Relaxed structures: amorphous SiO2/HfO2 with an oxide layer of 50% In and 50% Lu

Each slab has the added oxide between SiO2 below and HfO2 above. Learned potentials melted, quenched and relaxed it. DFT then relaxed only its middle, for up to 12 steps.

A slab (Hf24In4Lu4O108Si24), relaxed in r2SCAN:
164
Lattice="10.5 0 0 0 10.5 0 0 0 29" pbc="T T F"
O 7.79 6.24 5.33
O 10.41 6.859 5.32
O 4.939 6.402 5.382
O 6.233 4.165 5.555
O 9.533 4.225 5.66
O 2.525 7.428 5.705
O 0.733 9.463 5.691
O 2.498 0.951 5.87
Si 6.339 5.727 5.885
Si 9.263 5.832 5.913
O 10.414 1.648 5.977
O 7.831 2.153 5.952
Si 0.988 7.881 6.04
O 5.089 1.95 6.114
Si 1.001 0.464 6.318
Si 6.422 2.822 6.423
Si 9.294 2.764 6.386
Si 3.802 6.824 6.497
Si 3.625 1.691 6.782
O 2.949 3.075 7.268
O 3.467 5.588 7.53
O 6.349 5.993 7.492
O 9.305 6.053 7.537
O 4.55 7.909 7.462
O 0.857 7.606 7.643
O 0.977 0.293 7.924
O 1.061 4.887 7.88
O 3.947 0.714 8.015
O 9.174 3.035 8.01
O 6.599 3.22 8.01
O 7.126 8.416 7.967
Si 2.572 4.368 8.143
Si 5.906 7.375 8.197
Si 0.24 6.236 8.273
O 9.079 9.995 8.655
O 6.504 0.295 8.76
Si 7.905 3.385 8.987
Si 7.565 9.588 8.986
Si 4.989 0.617 9.214
Si 0.102 10.259 9.15
O 2.638 4.012 9.689
O 7.973 4.808 9.688
O 5.489 7.388 9.799
O 0.979 9.072 9.844
O 0.156 6.343 9.887
O 4.879 2.004 10.049
O 4.529 9.868 10.084
O 7.842 2.274 10.216
O 0.032 0.911 10.282
O 7.622 9.096 10.542
Si 4.778 8.46 10.814
Si 2.286 3.879 11.248
O 3.239 8.073 11.191
Si 1.77 8.785 11.23
Si 0.35 6.268 11.512
Si 4.673 2.403 11.595
O 1.493 2.515 11.639
In 7.813 5.166 11.649
Si 0.795 1.059 11.679
Si 7.556 2.108 11.798
O 1.53 5.165 11.813
O 3.784 3.745 11.87
O 0.882 7.715 12.048
O 1.83 10.274 11.952
Si 7.235 9.418 12.108
O 7.333 0.564 12.196
O 6.112 2.84 12.207
O 5.66 8.82 12.164
O 9.542 5.908 12.334
O 4.039 1.176 12.354
O 6.094 5.852 12.351
O 8.515 3.114 12.646
O 10.178 0.862 12.847
O 8.081 8.749 13.267
In 5.318 4.844 13.837
Hf 3.526 0.378 14.053
O 1.644 1.35 14.318
Si 0.193 0.589 14.377
O 3.19 8.977 14.477
O 5.382 0.316 14.678
O 3.99 3.539 14.67
Lu 9.018 3.241 14.766
O 0.363 9.543 14.812
O 6.963 3.808 15.167
O 0.325 4.194 15.234
O 0.328 6.913 15.216
Lu 8.938 8.333 15.196
O 5.973 6.286 15.29
Lu 5.194 8.322 15.298
O 9.68 1.338 15.393
In 2.087 3.064 15.562
Lu 5.477 2.271 15.674
Hf 1.776 8.134 15.735
O 3.509 1.357 15.946
O 7.056 9.006 15.953
O 3.379 6.958 16.152
O 8.601 6.513 16.472
Hf 6.962 5.334 16.745
Hf 10.441 5.579 16.716
O 8.839 4.091 17.051
O 9.183 9.594 17.088
O 5.141 4.116 17.164
O 2.033 4.484 17.233
O 1.365 1.853 17.268
O 4.889 9.275 17.291
O 1.952 9.599 17.253
Hf 7.261 10.224 17.515
O 5.703 1.281 17.623
Hf 3.611 0.385 17.696
Hf 3.741 5.611 17.67
O 0.994 7.117 17.657
Hf 10.381 0.521 17.86
O 8.451 1.388 18.017
O 5.772 6.546 18.005
Hf 1.714 3.127 18.909
Hf 8.908 3.19 18.922
O 3.414 1.872 18.977
In 5.245 2.989 18.975
O 3.412 7.094 19.01
Hf 5.163 8.191 18.991
Hf 1.76 8.393 18.983
O 0.034 4.482 19.206
O 0.036 1.939 19.347
O 7.083 4.075 19.273
O 6.82 9.438 19.265
O 3.475 4.417 19.399
O 3.502 9.608 19.42
O 0.276 9.72 19.369
O 1.77 3.174 21.056
O 5.268 3.173 21.056
O 8.768 3.173 21.057
O 1.766 8.423 21.057
O 5.269 8.424 21.059
O 8.768 8.424 21.059
O 1.772 5.699 21.249
O 1.77 0.449 21.252
O 5.271 0.448 21.252
O 8.768 0.447 21.257
O 5.268 5.698 21.253
O 8.769 5.697 21.256
Hf 0.02 4.585 21.54
Hf 3.519 4.584 21.541
Hf 7.018 4.585 21.541
Hf 0.019 9.834 21.544
Hf 3.519 9.835 21.541
Hf 7.019 9.834 21.546
Hf 1.77 1.921 22.639
Hf 5.27 1.919 22.64
Hf 8.769 1.92 22.641
Hf 1.771 7.169 22.639
Hf 5.269 7.169 22.642
Hf 8.77 7.169 22.642
O 0.02 3.211 23.01
O 3.519 3.212 23.012
O 7.015 3.211 23.012
O 0.019 8.459 23.014
O 3.515 8.463 23.011
O 7.019 8.462 23.017
O 0.02 0.772 23.066
O 3.521 0.772 23.066
O 7.018 0.772 23.07
O 0.022 6.019 23.065
O 3.52 6.022 23.068
O 7.018 6.023 23.066

A slab (Hf24In4Lu4O108Si24), relaxed in r2SCAN:
164
Lattice="10.5 0 0 0 10.5 0 0 0 29" pbc="T T F"
O 7.074 5.351 5.221
O 8.519 3.264 5.292
O 4.987 6.878 5.381
O 9.658 9.838 5.413
O 0.181 1.954 5.561
O 0.359 4.674 5.573
O 10.15 7.222 5.584
O 5.812 2.971 5.66
O 3.707 4.437 5.696
O 2.232 6.563 5.651
O 7.643 7.976 5.662
Si 7.146 3.866 5.89
Si 6.57 6.749 5.872
Si 9.993 3.36 5.984
Si 3.713 6.039 6.044
Si 9.18 8.419 6.089
Si 0.029 0.477 6.212
Si 0.732 6.16 6.153
O 3.584 1.677 6.304
Si 4.358 3.107 6.393
O 1.559 10.446 6.421
Si 2.772 0.63 7.263
O 7.267 3.893 7.514
O 6.54 6.491 7.46
O 9.819 3.483 7.595
O 3.912 6.239 7.648
O 9.779 0.637 7.657
O 9.44 8.628 7.708
O 0.684 6.24 7.783
O 3.672 9.899 7.864
O 4.418 3.445 7.964
O 2.139 1.494 8.491
Si 8.556 4.02 8.469
Si 5.299 6.483 8.472
Si 9.726 9.904 8.733
O 8.817 5.601 8.792
Si 10.317 6.197 9.146
O 5.149 7.966 9.098
Si 4.041 9.128 9.235
Si 4.292 4.043 9.431
O 2.72 4.344 9.592
O 5.29 5.331 9.593
O 8.489 9.905 9.728
O 0.61 10.142 9.703
O 2.664 8.465 9.807
O 8.428 3.24 9.896
O 0.091 7.652 9.892
Si 1.563 1.19 9.965
O 4.709 10.277 10.134
O 0.354 5.143 10.229
O 0.832 2.566 10.354
O 4.769 2.98 10.519
Si 1.236 8.632 10.535
Si 1.473 4.064 10.577
O 2.466 0.648 11.106
Si 8.15 10.062 11.335
Si 8.349 2.773 11.494
O 8.253 1.155 11.552
O 6.633 9.603 11.69
Si 5.199 10.314 11.66
Si 5.375 2.858 12.014
O 2.018 4.341 12.05
O 6.907 3.342 12.052
O 1.319 8.707 12.107
O 9.061 9.128 12.202
O 5.247 1.278 12.325
O 9.551 3.185 12.472
O 4.201 9.463 12.633
O 4.41 3.665 13.043
In 2.397 0.114 13.102
Si 2.802 3.708 13.322
O 2.159 2.252 13.561
Lu 10.242 8.533 13.784
O 0.499 0.17 13.921
In 0.024 2.386 14.112
O 2.382 4.671 14.542
In 5.046 8.979 14.466
O 4.246 7.168 15.066
O 5.918 0.227 15.227
O 9.498 6.563 15.206
O 1.324 7.808 15.216
O 3.164 10.298 15.167
O 9.584 3.901 15.434
O 6.635 8.104 15.486
O 7.175 5.293 15.637
Hf 2.557 6.283 15.623
O 9.637 9.332 15.676
Si 8.751 5.238 15.813
O 0.69 2.019 16.084
Lu 1.094 10.456 16.099
Hf 4.446 0.78 16.468
O 4.547 2.689 16.51
Hf 5.761 6.502 16.451
Lu 7.611 9.728 16.484
Hf 10.337 7.526 16.862
O 3.887 5.547 16.968
Lu 0.41 3.685 17.306
O 1.288 5.944 17.274
O 9.198 5.308 17.498
O 8.515 8.093 17.599
O 1.054 8.972 17.613
O 5.76 0.066 17.802
O 2.634 0.519 17.926
O 8.956 0.1 18.141
Hf 4.454 3.896 18.053
O 6.094 5.018 18.061
O 5.656 7.555 18.118
O 2.347 3.831 18.418
O 0.137 2.349 19.063
O 10.398 7.33 19.186
O 2.851 7.597 19.202
Hf 2.174 9.394 19.229
Hf 2.127 5.808 19.328
O 7.244 2.161 19.351
O 4.342 2.326 19.435
Hf 9.017 8.857 19.366
In 2.233 1.992 19.542
Hf 5.717 0.841 19.619
Hf 8.969 1.375 19.632
Hf 9.115 5.776 19.564
Hf 5.962 6.315 19.604
O 4.041 5.18 19.933
O 7.757 7.348 19.913
O 0.408 4.908 20.07
O 0.352 9.98 20.101
O 3.94 10.149 20.12
O 7.447 4.866 20.159
O 7.53 10.161 20.164
O 2.195 0.911 21.722
O 5.7 0.908 21.722
O 9.197 0.911 21.726
O 2.194 6.162 21.724
O 5.699 6.158 21.719
O 9.2 6.159 21.72
O 2.198 3.632 21.919
O 5.698 3.631 21.912
O 9.199 3.631 21.921
O 2.197 8.883 21.921
O 5.699 8.88 21.915
O 9.197 8.882 21.916
Hf 0.448 4.747 22.208
Hf 3.948 4.746 22.203
Hf 7.449 4.745 22.202
Hf 0.446 9.998 22.208
Hf 3.949 9.995 22.205
Hf 7.448 9.997 22.206
Hf 2.198 2.159 23.308
Hf 5.698 2.16 23.305
Hf 9.197 2.16 23.312
Hf 2.197 7.41 23.309
Hf 5.698 7.408 23.305
Hf 9.197 7.409 23.305
O 0.448 0.865 23.683
O 3.947 0.863 23.677
O 7.448 0.865 23.682
O 0.448 3.308 23.735
O 3.949 3.305 23.73
O 7.444 3.308 23.732
O 0.446 6.115 23.682
O 3.95 6.112 23.678
O 7.449 6.114 23.675
O 0.445 8.557 23.733
O 3.949 8.555 23.732
O 7.447 8.556 23.733

A slab (Hf24In4Lu4O108Si24), relaxed in r2SCAN:
164
Lattice="10.5 0 0 0 10.5 0 0 0 29" pbc="T T F"
O 1.726 0.815 5.316
O 8.563 4.352 5.37
O 8.873 7.211 5.449
O 9.904 9.843 5.437
O 4.494 1.259 5.515
O 7.326 1.817 5.64
O 9.898 2.016 5.674
O 2.766 3.223 5.697
O 5.592 3.574 5.921
Si 0.227 0.651 5.978
Si 2.967 1.622 6.008
Si 8.208 5.837 6.026
O 6.58 5.995 5.978
Si 8.563 2.838 6.055
Si 5.797 2.002 6.183
O 1.761 5.754 6.202
Si 9.53 8.482 6.265
Si 2.728 4.519 6.651
Si 5.654 4.928 6.787
O 0.451 7.987 6.819
O 4.114 5.325 6.912
Si 1.43 6.865 7.353
O 8.553 8.902 7.478
O 0.432 0.506 7.594
O 2.876 1.287 7.602
O 8.64 5.703 7.596
O 8.455 3.114 7.669
O 5.712 1.647 7.754
O 4.462 9.724 7.887
O 2.737 7.598 7.983
O 2.188 3.916 8.066
O 6.353 4.644 8.233
Si 7.969 4.474 8.443
Si 1.719 0.686 8.577
O 0.811 6.047 8.605
Si 5.347 0.375 8.704
Si 3.502 8.756 8.699
O 6.681 10.021 8.896
Si 8.082 9.222 8.975
O 2.235 9.716 9.23
Si 1.719 4.909 9.336
O 7.758 7.812 9.759
O 4.306 7.896 9.801
O 9.266 9.936 9.808
O 1.679 1.478 9.972
O 8.296 4.456 9.996
O 4.551 0.681 10.075
O 1.081 3.828 10.321
O 2.691 5.881 10.258
Si 3.744 6.9 10.973
O 6.393 1.805 11.214
O 3.57 2.784 11.236
Si 1.897 2.772 11.316
Si 7.471 7.788 11.351
Si 9.444 9.991 11.439
Lu 2.219 10.381 11.447
Si 8.414 4.851 11.551
O 6.027 8.486 11.623
Si 4.808 1.661 11.675
O 8.981 1.026 11.764
O 9.938 5.176 11.859
O 4.649 5.99 11.892
O 7.595 6.24 11.888
O 0.409 9.635 11.932
O 3.41 8.251 12.037
O 8.472 8.839 12.079
Si 7.664 1.876 12.197
O 1.513 1.635 12.374
O 7.975 3.513 12.413
O 4.397 0.108 12.464
Si 4.817 9.013 12.549
O 1.908 4.081 12.568
Si 0.612 5.019 12.944
O 4.989 2.54 13.206
Lu 4.038 4.482 13.203
O 1.227 6.474 13.254
O 7.245 1.289 13.647
O 5.325 8.706 14.062
O 10.468 4.358 14.319
O 5.954 5.004 14.376
Lu 6.437 2.981 14.922
In 6.307 6.869 14.957
In 6.625 10.153 14.998
O 2.473 1.274 15.12
In 1.439 3.032 15.094
O 2.862 4.91 15.057
O 0.104 8.346 15.143
In 1.398 10.02 15.141
Hf 1.507 6.785 15.176
O 2.763 8.295 15.19
O 7.655 8.421 15.196
O 7.089 1.274 16.155
O 4.983 3.129 16.58
O 10.491 6.273 16.631
Hf 9.205 8.309 16.608
O 5.119 9.92 16.634
O 10.354 10.476 16.578
O 5.071 6.714 16.688
O 10.245 3.051 16.812
O 7.694 3.458 16.808
O 7.867 6.502 16.87
O 2.404 3.175 17.009
Lu 3.719 1.305 17.096
Hf 3.728 4.797 17.121
O 2.548 6.571 17.053
O 2.445 9.995 17.098
Hf 8.897 1.357 17.187
Hf 3.735 8.367 17.198
Hf 9.069 4.847 17.329
O 8.112 9.897 17.336
O 10.476 8.323 18.308
Hf 6.312 3.073 18.382
Hf 6.407 10.056 18.426
Hf 1.063 3.023 18.524
O 5.237 4.845 18.499
Hf 1.12 6.576 18.52
Hf 6.446 6.655 18.466
Hf 1.003 10.137 18.497
O 5.275 1.323 18.585
O 5.187 8.361 18.649
O 10.374 1.329 18.751
O 10.461 4.824 18.781
O 2.414 1.354 18.902
O 7.763 1.497 18.879
O 2.52 4.841 18.887
O 7.766 4.87 18.93
O 2.473 8.279 18.931
O 7.663 8.201 18.991
O 1.316 3.081 20.57
O 6.566 3.081 20.576
O 1.314 6.583 20.572
O 6.563 6.584 20.577
O 1.313 10.081 20.571
O 6.562 10.082 20.577
O 3.844 3.082 20.77
O 9.093 3.083 20.774
O 3.842 6.582 20.77
O 9.091 6.585 20.774
O 3.841 10.083 20.771
O 9.09 10.083 20.774
Hf 2.73 1.333 21.054
Hf 7.98 1.333 21.062
Hf 2.731 4.831 21.055
Hf 7.981 4.833 21.06
Hf 2.729 8.332 21.055
Hf 7.978 8.334 21.064
Hf 0.068 3.082 22.158
Hf 5.316 3.081 22.16
Hf 0.067 6.583 22.158
Hf 5.314 6.581 22.161
Hf 0.067 10.082 22.158
Hf 5.313 10.082 22.161
O 1.362 1.333 22.526
O 6.611 1.332 22.534
O 1.362 4.83 22.526
O 6.611 4.832 22.531
O 1.362 8.333 22.529
O 6.61 8.332 22.536
O 4.169 1.333 22.584
O 9.421 1.333 22.587
O 4.17 4.832 22.585
O 9.423 4.835 22.586
O 4.169 8.332 22.583
O 9.422 8.334 22.587

A slab (Hf24In4Lu4O108Si24), relaxed in r2SCAN:
164
Lattice="10.5 0 0 0 10.5 0 0 0 29" pbc="T T F"
O 9.453 1.031 5.38
O 2.692 1.472 5.392
O 0.976 9.902 5.372
O 3.265 4.152 5.614
O 4.354 6.725 5.638
O 9.105 8.671 5.578
O 3.424 9.337 5.565
O 8.498 3.562 5.761
Si 9.963 10.041 5.891
O 0.69 3.065 6.01
O 5.934 4.643 6.049
Si 2.359 10.477 5.987
Si 2.338 2.895 6.142
O 8.193 6.123 6.105
Si 9.647 2.476 6.174
Si 4.397 5.188 6.253
Si 4.208 8.184 6.385
Si 7.524 4.675 6.489
Si 8.807 7.499 6.711
O 5.645 8.907 6.663
O 9.979 10.101 7.513
O 2.252 0.192 7.619
O 10.143 7.243 7.574
O 9.347 2.107 7.737
O 2.799 2.696 7.699
O 3.351 7.867 7.738
O 3.961 5.355 7.821
O 7.769 8.031 7.818
Si 6.704 9.219 7.848
O 7.481 0.161 7.865
O 7.533 4.379 8.076
Si 9.003 0.622 8.295
Si 2.952 1.328 8.563
Si 3.072 6.487 8.573
O 1.5 6.109 8.706
O 4.458 0.77 8.827
Si 10.498 6.456 8.899
O 9.827 4.999 9.073
O 5.874 8.827 9.186
Si 8.285 4.739 9.439
O 9.128 0.64 9.905
O 2.142 1.566 9.906
O 7.776 6.119 10.144
O 3.578 6.571 10.083
O 10.099 7.434 10.118
Si 4.957 0.943 10.449
O 5.912 2.224 10.366
O 8.125 3.545 10.475
Si 6.278 8.731 10.723
Si 8.728 7.181 10.938
O 7.845 8.539 11.048
O 5.896 10.25 11.204
Si 9.347 1.151 11.44
Si 6.991 2.877 11.384
O 5.502 7.59 11.545
Si 3.97 6.94 11.563
O 3.948 1.106 11.738
O 10.365 2.336 11.682
In 1.89 2.104 11.852
O 7.825 1.596 12.069
O 9.186 6.594 12.34
O 3.124 8.073 12.336
O 9.653 10.332 12.338
O 6.292 3.864 12.39
O 4.115 5.718 12.621
In 3.278 9.968 13.168
O 1.672 0.659 13.342
In 4.613 3.667 13.484
Lu 6.7 0.127 13.595
O 1.028 5.83 13.637
Si 10.212 6.699 13.598
O 2.618 3.053 13.76
O 0.121 8.294 13.755
Si 9.776 9.669 13.804
O 5.105 9.363 13.932
O 8.216 9.19 14.135
Lu 4.644 7.207 14.17
O 5.869 2.013 14.377
O 9.161 6.141 14.754
O 10.22 0.294 14.934
Hf 1.554 1.64 15.227
O 4.31 4.728 15.263
Lu 1.982 5.043 15.312
O 3.002 7.638 15.359
O 0.438 3.433 15.513
O 2.783 10.334 15.476
O 7.947 3.323 15.593
Si 6.85 2.18 15.687
O 6.003 7.151 15.694
In 8.02 7.666 15.669
O 7.431 0.637 15.842
Hf 9.377 4.605 16.21
Si 3.026 8.959 16.271
O 9.748 8.54 16.44
O 2.876 2.513 16.666
O 0.415 5.932 16.749
Hf 9.628 0.07 16.942
O 5.861 2.376 16.999
Hf 4.391 3.841 17.117
O 7.856 5.982 17.079
O 0.819 1.1 17.193
O 4.439 9.021 17.167
O 2.961 5.438 17.323
O 1.956 8.771 17.524
O 7.093 8.815 17.514
Hf 5.655 7.277 17.688
Lu 5.918 0.265 17.801
Hf 0.258 7.477 17.956
O 8.567 1.275 18.18
O 9.228 4.098 18.206
O 5.514 5.277 18.204
O 3.931 0.501 18.735
Hf 2.239 1.881 18.708
O 9.852 9.462 18.681
O 3.532 3.542 19.008
Hf 7.735 5.344 18.979
O 9.237 6.931 19.144
O 4.163 7.433 19.145
Hf 3.224 5.652 19.229
Hf 3.065 9.249 19.197
Hf 8.126 8.739 19.277
Hf 9.129 2.533 19.485
O 0.792 3.03 19.54
O 1.593 6.94 19.539
O 6.74 7.126 19.565
O 1.608 0.065 19.678
O 7.278 3.497 19.692
O 6.739 10.293 19.66
O 2.72 1.774 21.272
O 7.971 1.774 21.274
O 2.72 5.268 21.27
O 7.969 5.27 21.275
O 2.718 8.773 21.268
O 7.968 8.772 21.273
O 0.192 1.777 21.468
O 5.442 1.769 21.462
O 0.19 5.272 21.466
O 5.441 5.266 21.467
O 0.19 8.773 21.468
O 5.44 8.768 21.464
Hf 1.306 0.024 21.754
Hf 6.557 0.02 21.755
Hf 1.31 3.525 21.756
Hf 6.56 3.518 21.755
Hf 1.305 7.022 21.752
Hf 6.556 7.018 21.756
Hf 3.974 1.768 22.856
Hf 9.223 1.773 22.859
Hf 3.971 5.266 22.856
Hf 9.222 5.271 22.859
Hf 3.969 8.767 22.853
Hf 9.219 8.771 22.858
O 2.676 0.019 23.227
O 7.926 0.022 23.23
O 2.679 3.522 23.232
O 7.928 3.522 23.232
O 2.675 7.023 23.223
O 7.924 7.025 23.23
O 5.118 0.018 23.277
O 10.367 0.024 23.28
O 5.121 3.515 23.281
O 10.371 3.525 23.285
O 5.116 7.016 23.279
O 10.367 7.021 23.281

A slab (Hf24In4Lu4O108Si24), relaxed in r2SCAN:
164
Lattice="10.5 0 0 0 10.5 0 0 0 29" pbc="T T F"
O 9.097 1.572 5.168
O 8.231 4.339 5.257
O 7.171 6.848 5.258
O 8.261 9.441 5.314
O 0.413 10.182 5.558
Si 9.341 0.075 5.819
O 5.529 4.785 5.929
Si 7.1 5.345 5.939
Si 7.196 8.347 5.946
O 3.192 10.084 5.909
Si 8.939 3.014 5.96
O 5.653 8.899 5.964
O 5.599 0.946 6.143
O 2.897 3.779 6.381
O 10.487 3.394 6.471
Si 4.717 10.113 6.529
Si 1.708 10.411 6.541
O 1.726 1.472 6.98
O 7.702 2.66 6.984
Si 1.526 3.075 7.045
Si 4.393 4.19 6.987
Si 6.295 1.896 7.281
O 9.164 0.213 7.437
O 7.541 5.536 7.498
O 7.702 8.119 7.476
O 5.116 2.912 7.683
O 1.435 9.415 7.798
O 4.487 10.1 8.138
O 4.138 5.215 8.22
Si 7.386 6.855 8.442
O 6.744 0.899 8.472
O 1.603 3.578 8.578
Si 2.948 9.397 8.721
Si 8.28 0.438 8.758
O 5.848 6.997 8.941
O 2.992 7.815 9.049
O 9.122 1.585 9.54
Si 4.975 5.77 9.47
O 8.359 7.019 9.73
O 8.211 9.661 9.734
O 1.358 5.809 9.821
Si 1.248 4.196 10.03
O 6.089 4.754 10.008
O 2.711 10.173 10.089
Si 2.537 6.824 10.26
O 10.244 3.75 10.484
Si 8.572 8.377 10.618
O 3.938 6.104 10.652
Si 9.146 2.582 10.788
O 7.627 3.081 11.054
O 10.12 8.449 11.071
O 2.334 3.884 11.195
Si 6.279 3.889 11.336
O 4.925 3.064 11.585
O 2.03 7.575 11.582
Si 2.958 10.462 11.666
O 2.819 1.53 11.796
O 7.635 8.361 11.936
Si 3.361 2.988 12.112
Si 0.813 8.452 12.138
O 9.507 1.811 12.169
O 4.22 9.8 12.34
O 1.496 9.951 12.37
O 6.507 4.837 12.672
O 8.959 4.086 13.445
Si 7.342 8.026 13.488
Si 9.508 2.544 13.621
O 0.378 8.116 13.637
O 3.393 3.33 13.674
Si 7.705 5.027 13.819
O 8.236 6.613 13.811
O 5.829 7.815 13.878
O 0.506 2.686 14.111
In 4.665 9.494 14.356
O 8.132 9.07 14.491
O 3.153 0.612 14.648
O 8.539 1.658 14.629
O 2.938 5.652 14.578
In 1.48 9.92 14.581
Lu 4.871 4.652 14.709
In 1.413 4.374 14.839
O 2.945 8.573 15.092
O 7.006 4.708 15.174
Lu 9.691 7.632 15.323
Hf 8.191 0.208 15.837
O 10.261 9.775 15.792
O 0.524 6.109 15.93
O 6.143 10.109 15.891
In 3.19 1.896 16.146
O 4.86 3.113 16.222
Lu 2.961 6.874 16.253
O 4.854 5.891 16.443
O 1.526 3.069 16.478
O 9.576 1.051 17.567
O 9.624 7.813 17.588
O 7.106 1.051 17.651
O 2.214 5.191 17.725
O 1.808 0.913 17.812
O 4.464 0.955 17.763
O 4.42 8.129 17.755
O 6.998 8.056 17.801
O 9.878 4.393 17.887
O 1.741 7.94 17.855
Hf 5.79 2.708 17.955
O 6.794 4.527 18.012
Lu 0.406 9.695 17.994
Hf 5.656 9.759 17.999
Hf 0.373 2.594 18.062
Hf 0.408 6.194 18.083
Hf 5.771 6.427 18.063
O 4.194 3 19.164
Hf 8.343 7.965 19.349
Hf 3.085 0.978 19.367
Hf 8.307 0.983 19.375
Hf 8.341 4.465 19.379
Hf 2.998 4.631 19.413
O 4.255 6.216 19.425
Hf 3.065 8.083 19.394
O 9.4 9.726 19.501
O 9.424 2.671 19.625
O 9.441 6.228 19.576
O 4.225 9.792 19.594
O 1.661 2.82 19.704
O 6.865 9.838 19.73
O 6.897 2.652 19.795
O 6.963 6.331 19.839
O 1.726 9.77 19.828
O 1.631 6.292 19.887
O 2.804 1.024 21.477
O 8.056 1.032 21.483
O 2.806 4.528 21.478
O 8.056 4.522 21.483
O 2.805 8.026 21.482
O 8.055 8.026 21.483
O 0.276 1.026 21.672
O 5.528 1.027 21.673
O 0.278 4.527 21.674
O 5.528 4.525 21.676
O 0.276 8.027 21.676
O 5.529 8.025 21.677
Hf 1.392 2.777 21.959
Hf 6.645 2.776 21.969
Hf 1.393 6.277 21.964
Hf 6.642 6.275 21.966
Hf 1.393 9.776 21.962
Hf 6.642 9.777 21.964
Hf 4.056 1.024 23.062
Hf 9.308 1.026 23.067
Hf 4.056 4.524 23.065
Hf 9.308 4.525 23.067
Hf 4.057 8.025 23.066
Hf 9.307 8.026 23.066
O 2.762 2.777 23.432
O 8.013 2.779 23.446
O 2.762 6.276 23.439
O 8.013 6.277 23.439
O 2.762 9.78 23.437
O 8.012 9.78 23.437
O 5.203 2.774 23.491
O 10.456 2.775 23.488
O 5.204 6.274 23.491
O 10.454 6.276 23.49
O 5.203 9.775 23.488
O 10.454 9.776 23.49

A slab (Hf24In4Lu4O108Si24), relaxed in r2SCAN:
164
Lattice="10.5 0 0 0 10.5 0 0 0 29" pbc="T T F"
O 8.393 4.509 5.199
O 8.244 7.063 5.188
O 7.973 9.884 5.273
O 0.347 5.81 5.41
O 7.394 2.097 5.541
O 5.726 4.216 5.673
O 3.001 4.612 5.702
Si 9.213 5.822 5.725
O 9.852 1.128 5.877
Si 8.248 0.815 6.049
Si 7.237 3.66 5.977
Si 8.273 8.459 6.03
O 0.649 3.451 6.12
Si 1.443 4.853 6.213
O 4.195 2.248 6.31
Si 4.308 3.884 6.397
O 9.821 8.393 6.467
Si 0.405 1.994 6.757
O 1.873 1.411 7.008
O 1.326 9.439 7.277
Si 3.43 1.327 7.397
O 9.158 5.789 7.352
O 7.431 8.527 7.445
O 3.8 10.243 7.502
O 7.784 0.582 7.603
O 7.485 3.846 7.59
O 1.698 5.361 7.744
Si 0.031 8.687 7.869
O 4.382 4.26 8.001
O 3.086 7.684 8.064
Si 2.68 9.255 8.124
O 10.147 2.132 8.152
Si 8.338 4.94 8.448
Si 7.905 9.722 8.484
Si 1.965 6.646 8.683
O 0.535 7.417 8.74
O 9.495 9.501 8.813
O 3.798 1.893 8.869
Si 3.942 3.425 9.313
O 7.34 5.868 9.336
O 9.329 4.169 9.449
Si 9.711 2.589 9.651
O 2.59 9.599 9.706
O 2.503 3.862 9.826
O 7.075 9.735 9.861
O 2.546 6.419 10.152
O 5.185 7.051 10.365
O 8.54 1.886 10.502
O 0.544 2.325 10.559
O 4.942 3.651 10.571
Si 6.689 6.453 10.679
Si 1.559 3.48 11.067
Si 3.741 6.892 11.091
O 7.606 7.619 11.303
Si 7.487 9.231 11.349
Si 2.649 9.697 11.311
O 0.691 4.767 11.506
O 8.937 9.873 11.744
O 6.478 5.309 11.85
O 1.111 9.767 11.757
O 3.576 0.312 11.926
Si 5.056 4.484 11.945
O 3.251 8.216 11.931
O 3.945 5.699 12.185
O 2.342 2.975 12.419
In 8.679 1.675 12.539
O 6.444 9.737 12.464
Si 10.291 9.545 12.629
O 10.199 7.973 13.009
O 4.997 3.679 13.32
In 0.753 4.277 13.444
Lu 3.787 1.614 13.491
O 10.185 0.204 13.75
O 7.069 1.9 13.699
O 9.91 2.814 13.861
O 5.532 7.894 14.102
Si 6.199 9.381 14.06
O 1.419 6.084 14.233
Si 0.283 7.307 14.369
Lu 3.433 7.737 14.365
O 5.17 0.03 14.729
O 2.292 0.803 14.735
Lu 5.736 5.083 14.806
O 1.339 8.414 14.889
O 7.606 9.431 14.854
Hf 0.508 1.564 15.151
O 9.553 6.708 15.17
O 1.571 3.408 15.284
O 3.873 5.932 15.406
In 7.391 2.484 15.61
O 7.722 4.611 15.556
O 9.076 1.254 16.097
O 5.31 3.414 16.058
Hf 2.227 5.023 16.145
O 3.612 8.899 16.115
Hf 8.246 10.008 16.629
Lu 1.62 9.409 16.718
Hf 8.967 5.635 16.773
Hf 4.705 10.406 16.807
O 9.978 9.089 16.909
O 0.6 5.605 17.019
O 1.157 1.059 17.125
O 6.588 1.09 17.202
O 6.186 9.143 17.231
O 3.879 1.714 17.857
O 3.048 4.511 17.926
O 8.34 7.185 17.92
Hf 4.868 3.58 17.983
O 9.314 4.285 18.166
O 6.516 4.763 18.199
O 1.526 7.908 18.218
O 3.249 9.905 18.5
Hf 2.064 1.179 18.815
Hf 10.067 8.17 18.793
O 8.232 9.699 18.793
O 4.915 7.154 18.916
Hf 6.686 8.072 18.926
O 8.395 2.069 19.172
In 1.184 4.824 19.155
Hf 6.93 0.857 19.253
Hf 7.888 3.92 19.439
Hf 3.246 7.996 19.422
O 0.665 10.109 19.484
O 5.848 2.689 19.594
O 10.323 6.309 19.682
O 1.238 2.775 19.751
O 5.937 9.662 20.057
O 2.273 6.553 20.311
O 7.294 7.19 20.692
O 9.647 8.294 20.898
O 9.129 4.088 21.11
O 4.045 4.581 21.275
Hf 10.47 10.111 21.349
O 4.063 1.201 21.434
O 6.676 1.199 21.384
O 9.383 1.304 21.412
O 6.573 4.646 21.393
O 4.113 8.051 21.399
O 1.291 4.674 21.617
Hf 0.621 6.67 21.6
Hf 5.553 2.928 21.77
Hf 5.659 6.461 21.8
O 1.363 1.015 21.942
Hf 0.221 2.872 21.877
O 1.385 8.618 22.147
Hf 5.46 10.14 22.113
Hf 8.234 7.882 22.472
O 6.258 8.409 22.602
Hf 8.145 4.574 22.796
O 9.538 6.307 22.808
Hf 8.013 1.261 22.948
Hf 2.839 4.676 22.92
O 8.973 9.782 22.911
Hf 2.938 1.397 23.081
Hf 3.079 8.023 23.057
O 4.186 2.998 23.311
O 6.907 3.013 23.278
O 7.108 6.248 23.298
O 4.264 6.289 23.319
O 9.382 2.931 23.43
O 1.809 6.432 23.361
O 1.708 3.006 23.482
O 3.64 9.978 23.505
O 6.397 0.318 23.688
